Relaxed structures from a DFT study of the bcc W(110) / 7 H atoms per nm² / bcc W(110) junction

They can include metastable forms and reference structures, such as a clean host or a free molecule. Learned potentials proposed many of the starting structures, and made any amorphous part.

The stack (H4W80), relaxed in r2SCAN under constraints:
84
Lattice="7.7624 0 0 2.5875 7.3185 0 0 0 34" pbc="T T F"
W 3.881 0 6.5
W 1.294 0.915 6.5
W 6.469 1.83 6.5
W 3.881 2.744 6.5
W 1.294 3.659 6.5
W 6.469 4.574 6.5
W 3.881 5.489 6.5
W 9.056 6.404 6.5
W 0 0 8.741
W 5.175 0.915 8.741
W 2.587 1.83 8.741
W 7.762 2.744 8.741
W 5.175 3.659 8.741
W 2.587 4.574 8.741
W 7.762 5.489 8.741
W 5.175 6.404 8.741
W 3.881 0.001 10.987
W 1.294 0.915 10.991
W 6.471 1.831 10.988
W 3.879 2.743 10.985
W 1.293 3.658 10.987
W 6.47 4.574 10.986
W 3.88 5.49 10.987
W 9.059 6.406 10.985
W 7.762 0.005 13.232
W 5.183 0.92 13.222
W 2.584 1.833 13.232
W 7.767 2.74 13.236
W 5.169 3.655 13.217
W 2.581 4.57 13.219
W 7.77 5.494 13.215
W 5.173 6.408 13.219
W 3.878 0.06 15.439
W 6.489 4.553 15.377
W 3.826 5.51 15.44
W 1.294 0.918 15.5
W 6.473 1.802 15.494
W 3.884 2.739 15.48
W 1.317 3.646 15.494
W 9.064 6.401 15.48
H 5.069 4.935 16.628
H 6.595 6.021 16.637
H 6.856 4.021 17.115
W 5.191 0.888 17.783
W 2.614 1.819 17.772
W 7.823 2.656 17.805
W 5.141 3.523 17.831
W 2.607 4.549 17.784
W 7.905 5.478 17.83
W 5.121 6.478 17.793
W 2.592 7.292 17.773
H 6.124 5.071 18.445
W 1.316 0.883 20.05
W 6.495 1.788 20.055
W 3.894 2.708 20.069
W 1.326 3.622 20.055
W 6.506 4.52 20.132
W 3.892 5.458 20.063
W 9.086 6.378 20.07
W 6.495 7.299 20.062
W 5.199 0.881 22.303
W 2.609 1.794 22.3
W 7.79 2.708 22.304
W 5.195 3.622 22.313
W 2.612 4.541 22.304
W 7.792 5.458 22.314
W 5.198 6.372 22.304
W 2.615 7.287 22.301
W 1.318 0.881 24.551
W 6.493 1.796 24.551
W 3.906 2.711 24.551
W 1.318 3.626 24.551
W 6.493 4.54 24.551
W 3.906 5.455 24.551
W 9.081 6.37 24.551
W 6.493 7.285 24.551
W 5.2 0.881 26.791
W 2.612 1.796 26.791
W 7.787 2.711 26.791
W 5.2 3.626 26.791
W 2.612 4.54 26.791
W 7.787 5.455 26.791
W 5.2 6.37 26.791
W 2.612 7.285 26.791

One of the parted halves (H3W39), relaxed in r2SCAN with the first 16 atoms held:
42
Lattice="7.7624 0 0 2.5875 7.3185 0 0 0 34" pbc="T T F"
W 3.881 0 6.5
W 1.294 0.915 6.5
W 6.469 1.83 6.5
W 3.881 2.744 6.5
W 1.294 3.659 6.5
W 6.469 4.574 6.5
W 3.881 5.489 6.5
W 9.056 6.404 6.5
W 0 0 8.741
W 5.175 0.915 8.741
W 2.587 1.83 8.741
W 7.762 2.744 8.741
W 5.175 3.659 8.741
W 2.587 4.574 8.741
W 7.762 5.489 8.741
W 5.175 6.404 8.741
W 1.293 0.914 10.985
W 6.466 1.829 10.98
W 3.875 2.74 10.993
W 9.054 3.656 10.982
W 6.468 4.572 10.982
W 3.882 5.488 10.98
W 9.062 6.404 10.994
W 6.471 7.317 10.979
W 7.759 0.002 13.245
W 5.171 0.909 13.238
W 2.586 1.828 13.244
W 7.781 2.721 13.231
W 5.192 3.658 13.201
W 2.59 4.573 13.244
W 7.745 5.487 13.203
W 5.154 6.42 13.229
W 6.41 1.87 15.388
W 3.899 2.729 15.39
W 1.357 3.668 15.377
W 6.454 4.58 15.365
W 3.847 5.471 15.353
W 9.032 6.412 15.389
W 6.514 7.243 15.364
H 7.448 3.233 16.421
H 2.76 6.501 16.533
H 2.42 2.63 16.556

One of the parted halves (HW40), relaxed in r2SCAN with the first 16 atoms held:
41
Lattice="7.7624 0 0 2.5875 7.3185 0 0 0 34" pbc="T T F"
W 3.884 0.001 24.442
W 1.296 0.916 24.442
W 6.471 1.831 24.442
W 3.884 2.746 24.442
W 1.296 3.661 24.442
W 6.471 4.575 24.442
W 3.884 5.49 24.442
W 9.058 6.405 24.442
W 0.002 0.001 26.683
W 5.177 0.916 26.683
W 2.59 1.831 26.683
W 7.765 2.746 26.683
W 5.177 3.661 26.683
W 2.59 4.575 26.683
W 7.765 5.49 26.683
W 5.177 6.405 26.683
H 3.499 3.286 16.708
W 5.192 0.895 17.794
W 2.59 1.818 17.766
W 7.755 2.749 17.788
W 5.192 3.654 17.768
W 2.579 4.591 17.778
W 7.764 5.479 17.792
W 5.177 6.413 17.79
W 2.603 7.317 17.792
W 3.883 2.745 19.946
W 1.297 3.662 19.95
W 3.881 0 19.952
W 1.297 0.915 19.954
W 6.471 1.832 19.951
W 6.473 4.574 19.954
W 3.882 5.49 19.951
W 9.057 6.407 19.953
W 0.001 0.002 22.199
W 5.177 0.917 22.199
W 2.589 1.831 22.197
W 7.764 2.747 22.198
W 5.177 3.661 22.197
W 2.59 4.575 22.197
W 7.764 5.491 22.199
W 5.177 6.406 22.198

One of the parted halves (HW48), relaxed in r2SCAN with the first 16 atoms held:
49
Lattice="7.7624 0 0 2.5875 7.3185 0 0 0 34" pbc="T T F"
W 3.881 0 6.5
W 1.294 0.915 6.5
W 6.469 1.83 6.5
W 3.881 2.744 6.5
W 1.294 3.659 6.5
W 6.469 4.574 6.5
W 3.881 5.489 6.5
W 9.056 6.404 6.5
W 0 0 8.741
W 5.175 0.915 8.741
W 2.587 1.83 8.741
W 7.762 2.744 8.741
W 5.175 3.659 8.741
W 2.587 4.574 8.741
W 7.762 5.489 8.741
W 5.175 6.404 8.741
W 3.88 0 10.985
W 1.293 0.915 10.985
W 6.468 1.829 10.985
W 3.88 2.745 10.985
W 1.293 3.659 10.985
W 6.468 4.574 10.985
W 3.88 5.49 10.984
W 9.056 6.403 10.984
W 5.174 0.915 13.222
W 2.587 1.83 13.223
W 7.761 2.744 13.222
W 5.174 3.659 13.223
W 2.586 4.574 13.225
W 7.761 5.489 13.223
W 5.174 6.404 13.225
W 2.587 7.318 13.226
W 1.291 0.914 15.476
W 6.467 1.831 15.473
W 3.878 2.743 15.473
W 1.293 3.657 15.472
W 6.468 4.574 15.474
W 3.88 5.487 15.481
W 9.056 6.405 15.476
W 6.47 7.316 15.473
W 7.75 0.014 17.643
W 5.174 0.903 17.631
W 2.586 1.836 17.631
W 7.773 2.741 17.632
W 5.188 3.637 17.626
W 7.751 5.491 17.634
W 2.586 4.56 17.655
W 5.188 6.397 17.654
H 3.493 6.03 18.717

One of the parted halves (H3W31), relaxed in r2SCAN with the first 16 atoms held:
34
Lattice="7.7624 0 0 2.5875 7.3185 0 0 0 34" pbc="T T F"
W 3.884 0.001 24.442
W 1.296 0.916 24.442
W 6.471 1.831 24.442
W 3.884 2.746 24.442
W 1.296 3.661 24.442
W 6.471 4.575 24.442
W 3.884 5.49 24.442
W 9.058 6.405 24.442
W 0.002 0.001 26.683
W 5.177 0.916 26.683
W 2.59 1.831 26.683
W 7.765 2.746 26.683
W 5.177 3.661 26.683
W 2.59 4.575 26.683
W 7.765 5.49 26.683
W 5.177 6.405 26.683
H 1.741 2.264 18.825
H 5.056 4.611 18.822
H 5.543 0.402 18.993
W 1.303 0.894 20.036
W 6.491 4.562 20.036
W 3.925 5.525 20.049
W 3.897 0.001 20.057
W 6.465 1.813 20.057
W 9.01 3.633 20.052
W 9.096 6.353 20.065
W 5.164 0.935 22.196
W 2.591 1.82 22.167
W 7.77 2.753 22.184
W 5.185 3.659 22.165
W 2.61 4.547 22.191
W 7.78 5.495 22.214
W 5.168 6.404 22.184
W 10.344 7.306 22.215

One of the parted halves (H4W39), relaxed in r2SCAN with the first 16 atoms held:
43
Lattice="7.7624 0 0 2.5875 7.3185 0 0 0 34" pbc="T T F"
W 3.884 0.001 24.442
W 1.296 0.916 24.442
W 6.471 1.831 24.442
W 3.884 2.746 24.442
W 1.296 3.661 24.442
W 6.471 4.575 24.442
W 3.884 5.49 24.442
W 9.058 6.405 24.442
W 0.002 0.001 26.683
W 5.177 0.916 26.683
W 2.59 1.831 26.683
W 7.765 2.746 26.683
W 5.177 3.661 26.683
W 2.59 4.575 26.683
W 7.765 5.49 26.683
W 5.177 6.405 26.683
H 0.523 1.356 16.595
H 3.729 3.626 16.587
H 8.755 4.091 16.762
H 6.812 6.836 16.773
W 5.22 0.896 17.816
W 7.694 2.71 17.784
W 5.178 3.646 17.789
W 2.647 4.63 17.778
W 7.793 5.452 17.815
W 5.179 6.353 17.811
W 2.603 7.31 17.79
W 1.301 0.915 19.935
W 3.881 2.741 19.934
W 3.87 0.022 19.953
W 6.472 1.839 19.955
W 1.313 3.635 19.952
W 6.483 4.581 19.976
W 3.876 5.492 19.954
W 9.051 6.393 19.977
W 0.006 0.008 22.188
W 5.176 0.916 22.202
W 2.591 1.829 22.201
W 7.763 2.749 22.198
W 5.169 3.659 22.188
W 2.587 4.577 22.199
W 7.762 5.493 22.201
W 5.178 6.406 22.203

One of the parted halves (H4W47), relaxed in r2SCAN with the first 16 atoms held:
51
Lattice="7.7624 0 0 2.5875 7.3185 0 0 0 34" pbc="T T F"
W 3.881 0 6.5
W 1.294 0.915 6.5
W 6.469 1.83 6.5
W 3.881 2.744 6.5
W 1.294 3.659 6.5
W 6.469 4.574 6.5
W 3.881 5.489 6.5
W 9.056 6.404 6.5
W 0 0 8.741
W 5.175 0.915 8.741
W 2.587 1.83 8.741
W 7.762 2.744 8.741
W 5.175 3.659 8.741
W 2.587 4.574 8.741
W 7.762 5.489 8.741
W 5.175 6.404 8.741
W 3.882 0 10.984
W 1.296 0.916 10.987
W 6.469 1.829 10.986
W 3.879 2.743 10.987
W 1.293 3.659 10.984
W 6.469 4.574 10.983
W 3.881 5.489 10.987
W 9.056 6.403 10.983
W 0.007 0.004 13.231
W 5.176 0.913 13.221
W 2.588 1.829 13.223
W 7.761 2.746 13.222
W 5.168 3.655 13.231
W 2.585 4.573 13.223
W 7.763 5.489 13.219
W 5.178 6.405 13.222
W 3.861 0.02 15.476
W 1.295 0.916 15.489
W 6.469 1.829 15.468
W 3.88 2.742 15.489
W 1.314 3.639 15.475
W 6.485 4.575 15.451
W 3.881 5.488 15.467
W 9.04 6.402 15.451
W 7.748 0.017 17.626
W 5.248 0.878 17.635
W 7.69 2.779 17.634
W 5.191 3.64 17.626
W 2.657 4.592 17.623
W 7.763 5.488 17.613
W 5.108 6.385 17.623
H 8.76 4.127 18.66
H 6.765 6.85 18.66
H 1.463 0.096 18.801
H 3.714 3.564 18.802

One of the parted halves (W32), relaxed in r2SCAN with the first 16 atoms held:
32
Lattice="7.7624 0 0 2.5875 7.3185 0 0 0 34" pbc="T T F"
W 3.884 0.001 24.442
W 1.296 0.916 24.442
W 6.471 1.831 24.442
W 3.884 2.746 24.442
W 1.296 3.661 24.442
W 6.471 4.575 24.442
W 3.884 5.49 24.442
W 9.058 6.405 24.442
W 0.002 0.001 26.683
W 5.177 0.916 26.683
W 2.59 1.831 26.683
W 7.765 2.746 26.683
W 5.177 3.661 26.683
W 2.59 4.575 26.683
W 7.765 5.49 26.683
W 5.177 6.405 26.683
W 3.883 0.002 20.029
W 1.296 0.916 20.029
W 6.471 1.831 20.029
W 3.883 2.746 20.029
W 1.296 3.661 20.029
W 6.471 4.576 20.029
W 3.883 5.491 20.029
W 9.059 6.405 20.029
W 0.003 0.002 22.189
W 5.177 0.917 22.189
W 2.59 1.832 22.189
W 7.765 2.746 22.189
W 5.177 3.661 22.189
W 2.59 4.576 22.189
W 7.765 5.491 22.189
W 5.177 6.405 22.189

One of the parted halves (H3W47), relaxed in r2SCAN with the first 16 atoms held:
50
Lattice="7.7624 0 0 2.5875 7.3185 0 0 0 34" pbc="T T F"
W 3.881 0 6.5
W 1.294 0.915 6.5
W 6.469 1.83 6.5
W 3.881 2.744 6.5
W 1.294 3.659 6.5
W 6.469 4.574 6.5
W 3.881 5.489 6.5
W 9.056 6.404 6.5
W 0 0 8.741
W 5.175 0.915 8.741
W 2.587 1.83 8.741
W 7.762 2.744 8.741
W 5.175 3.659 8.741
W 2.587 4.574 8.741
W 7.762 5.489 8.741
W 5.175 6.404 8.741
W 1.295 0.916 10.988
W 6.469 1.829 10.988
W 3.88 2.742 10.988
W 1.295 3.658 10.984
W 6.47 4.573 10.982
W 3.881 5.488 10.988
W 9.056 6.403 10.982
W 6.468 7.318 10.984
W 0.006 0.003 13.23
W 5.173 0.912 13.221
W 2.587 1.829 13.226
W 7.765 2.745 13.223
W 5.17 3.652 13.23
W 2.587 4.575 13.22
W 7.763 5.488 13.219
W 5.175 6.399 13.218
W 6.473 4.591 15.448
W 9.049 6.384 15.447
W 3.868 0.025 15.472
W 1.292 0.91 15.491
W 6.466 1.826 15.485
W 3.88 2.75 15.493
W 1.309 3.631 15.474
W 3.885 5.489 15.479
W 5.189 0.944 17.592
W 7.74 2.681 17.613
W 5.174 3.689 17.627
W 2.572 4.633 17.63
W 7.755 5.504 17.603
W 5.224 6.343 17.61
W 2.59 7.287 17.626
H 8.699 4.121 18.658
H 0.575 1.332 18.799
H 4.623 2.311 18.787

One of the parted halves (HW32), relaxed in r2SCAN with the first 16 atoms held:
33
Lattice="7.7624 0 0 2.5875 7.3185 0 0 0 34" pbc="T T F"
W 3.884 0.001 24.442
W 1.296 0.916 24.442
W 6.471 1.831 24.442
W 3.884 2.746 24.442
W 1.296 3.661 24.442
W 6.471 4.575 24.442
W 3.884 5.49 24.442
W 9.058 6.405 24.442
W 0.002 0.001 26.683
W 5.177 0.916 26.683
W 2.59 1.831 26.683
W 7.765 2.746 26.683
W 5.177 3.661 26.683
W 2.59 4.575 26.683
W 7.765 5.49 26.683
W 5.177 6.405 26.683
H 2.205 2.368 18.945
W 1.297 0.903 20.006
W 6.462 1.833 20.028
W 3.897 2.738 20.007
W 9.049 3.675 20.016
W 6.472 4.564 20.031
W 3.885 5.495 20.028
W 9.072 6.402 20.032
W 6.486 7.297 20.032
W 0.004 0 22.193
W 5.178 0.917 22.19
W 2.59 1.83 22.184
W 7.766 2.747 22.188
W 5.179 3.659 22.192
W 2.588 4.575 22.189
W 7.765 5.492 22.191
W 5.176 6.403 22.191
